Relaxed crystal structures

Ag2Ir2O7 (Fd-3m), relaxed in r2SCAN:
{"group": "Fd-3m", "origin": 2, "cell": {"a": 10.075}, "sites": [["Ag", "16d", 0.5, 0.5, 0.5], ["Ir", "16c", 0, 0, 0], ["O", "48f", 0.3229, 0.125, 0.125], ["O", "8b", 0.375, 0.375, 0.375]]}

Na2Ir2O7 (I41md), relaxed in r2SCAN:
{"group": "I4_1md", "cell": {"a": 7.158, "c": 10.178}, "sites": [["Na", "8b", 0, 0.2348, 0], ["Ir", "8b", 0, 0.2499, 0.5008], ["O", "4a", 0, 0, 0.1829], ["O", "4a", 0, 0, 0.5648], ["O", "4a", 0, 0, 0.8589], ["O", "16c", 0.1943, 0.1948, 0.3754]]}

Ag4Ir6O19 (I23), relaxed in r2SCAN:
{"group": "I23", "cell": {"a": 9.141}, "sites": [["Ag", "8c", 0.137, 0.137, 0.137], ["Ir", "12e", 0.1644, 0, 0.5], ["O", "12d", 0.3649, 0, 0], ["O", "24f", 0.0076, 0.3347, 0.29], ["O", "2a", 0, 0, 0]]}

Ag4Ir4O13 (F-43m), relaxed in r2SCAN:
{"group": "F-43m", "cell": {"a": 10.072}, "sites": [["Ag", "16e", 0.1259, 0.1259, 0.1259], ["Ir", "16e", 0.625, 0.625, 0.625], ["O", "24f", 0.3015, 0, 0], ["O", "24g", 0.9515, 0.25, 0.25], ["O", "4a", 0, 0, 0]]}

Ag8Ir8O27 (P-4m2), relaxed in r2SCAN:
{"group": "P-4m2", "cell": {"a": 7.123, "c": 10.089}, "sites": [["Ag", "4j", 0.2533, 0, 0.1263], ["Ag", "4k", 0.2491, 0.5, 0.6192], ["Ir", "4j", 0.2487, 0, 0.6269], ["Ir", "4k", 0.2502, 0.5, 0.1244], ["O", "1c", 0.5, 0.5, 0.5], ["O", "2g", 0, 0.5, 0.7287], ["O", "2e", 0, 0, 0.2934], ["O", "2f", 0.5, 0.5, 0.8052], ["O", "4h", 0.2969, 0.2969, 0], ["O", "4i", 0.1956, 0.1956, 0.5], ["O", "2g", 0, 0.5, 0.0494], ["O", "2g", 0, 0.5, 0.4421], ["O", "8l", 0.1989, 0.3014, 0.2492]]}

Ag3Ir4O14 (R-3m), relaxed in r2SCAN:
{"group": "R-3m", "cell": {"a": 7.046, "c": 17.67}, "sites": [["Ag", "9e", 0.5, 0, 0], ["Ir", "3a", 0, 0, 0], ["Ir", "9d", 0.5, 0, 0.5], ["O", "18h", 0.1293, 0.8707, 0.1947], ["O", "18h", 0.8699, 0.1301, 0.06], ["O", "6c", 0, 0, 0.355]]}

Hg4Ir4O13 (F-43m), relaxed in r2SCAN:
{"group": "F-43m", "cell": {"a": 10.17}, "sites": [["Hg", "16e", 0.128, 0.128, 0.128], ["Ir", "16e", 0.6245, 0.6245, 0.6245], ["O", "24f", 0.3021, 0, 0], ["O", "24g", 0.9502, 0.25, 0.25], ["O", "4a", 0, 0, 0]]}

Hg8Ir8O27 (P-4m2), relaxed in r2SCAN:
{"group": "P-4m2", "cell": {"a": 7.204, "c": 10.185}, "sites": [["Hg", "4j", 0.2435, 0, 0.122], ["Hg", "4k", 0.2493, 0.5, 0.6234], ["Ir", "4j", 0.2503, 0, 0.6263], ["Ir", "4k", 0.2485, 0.5, 0.1246], ["O", "1c", 0.5, 0.5, 0.5], ["O", "2g", 0, 0.5, 0.7338], ["O", "2e", 0, 0, 0.3004], ["O", "2f", 0.5, 0.5, 0.8037], ["O", "4h", 0.2989, 0.2989, 0], ["O", "4i", 0.1962, 0.1962, 0.5], ["O", "2g", 0, 0.5, 0.047], ["O", "2g", 0, 0.5, 0.441], ["O", "8l", 0.192, 0.2981, 0.2443]]}

Ag2Ir2O7 (Imma), relaxed in r2SCAN:
{"group": "Imma", "cell": {"a": 7.148, "b": 9.993, "c": 7.188}, "sites": [["Ag", "4a", 0, 0, 0], ["Ag", "4c", 0.25, 0.25, 0.25], ["Ir", "4b", 0, 0, 0.5], ["Ir", "4d", 0.25, 0.25, 0.75], ["O", "4e", 0, 0.25, 0.8457], ["O", "8h", 0, 0.0942, 0.2634], ["O", "16j", 0.2055, 0.115, 0.5677]]}

Ag8Ir8O27 (Pm), relaxed in r2SCAN:
{"group": "Pm", "cell": {"a": 7.165, "b": 7.131, "c": 10.023, "beta": 90.18}, "sites": [["Ag", "1a", 0, 0, 0], ["Ag", "1a", -0.0339, 0, 0.482], ["Ag", "1b", 0.4655, 0.5, 0.4853], ["Ag", "1b", 0.4609, 0.5, -0.0158], ["Ag", "2c", 0.2141, 0.2462, 0.232], ["Ag", "2c", 0.7204, 0.2521, 0.7287], ["Ir", "1a", 0.487, 0, -0.024], ["Ir", "1a", 0.4647, 0, 0.4852], ["Ir", "1b", -0.031, 0.5, 0.482], ["Ir", "1b", -0.0402, 0.5, -0.0171], ["Ir", "2c", 0.7125, 0.2494, 0.2348], ["Ir", "2c", 0.2153, 0.2499, 0.7354], ["O", "1a", 0.8129, 0, 0.2455], ["O", "1a", 0.1181, 0, 0.7262], ["O", "1b", 0.3099, 0.5, 0.7456], ["O", "1b", 0.6149, 0.5, 0.2211], ["O", "1a", 0.2283, 0, 0.3843], ["O", "1a", 0.7024, 0, 0.5793], ["O", "1a", 0.7046, 0, 0.8772], ["O", "1b", 0.7286, 0.5, 0.5732], ["O", "1b", 0.7273, 0.5, 0.8845], ["O", "1b", 0.1946, 0.5, 0.0819], ["O", "1b", 0.2061, 0.5, 0.3954], ["O", "2c", 0.5152, 0.1958, 0.1038], ["O", "2c", 0.5354, 0.2072, 0.3716], ["O", "2c", 0.3933, 0.2072, 0.5968], ["O", "2c", 0.4026, 0.2037, 0.8668], ["O", "2c", 0.0295, 0.2978, 0.6017], ["O", "2c", 0.0368, 0.2873, 0.8743], ["O", "2c", 0.8868, 0.2876, 0.0937], ["O", "2c", 0.9053, 0.2994, 0.3631]]}

Ag8Ir8O27 (R3m), relaxed in r2SCAN:
{"group": "R3m", "cell": {"a": 7.126, "c": 34.907}, "sites": [["Ag", "3a", 0, 0, 0.25], ["Ag", "3a", 0, 0, 0.748], ["Ag", "9b", 0.4993, 0.5007, 0.0009], ["Ag", "9b", 0.4988, 0.5012, 0.4996], ["Ir", "3a", 0, 0, -0.0001], ["Ir", "3a", 0, 0, 0.5001], ["Ir", "9b", 0.5, 0.5, 0.2498], ["Ir", "9b", 0.4999, 0.5001, 0.7505], ["O", "9b", 0.8674, 0.1326, 0.0953], ["O", "9b", 0.868, 0.132, 0.5956], ["O", "9b", 0.1322, 0.8678, 0.4061], ["O", "9b", 0.1342, 0.8658, 0.9027], ["O", "9b", 0.1312, 0.8688, 0.03], ["O", "9b", 0.1325, 0.8675, 0.5293], ["O", "9b", 0.8638, 0.1362, 0.4717], ["O", "9b", 0.8692, 0.1308, 0.9701], ["O", "3a", 0, 0, 0.3169], ["O", "3a", 0, 0, 0.6865], ["O", "3a", 0, 0, 0.8069]]}
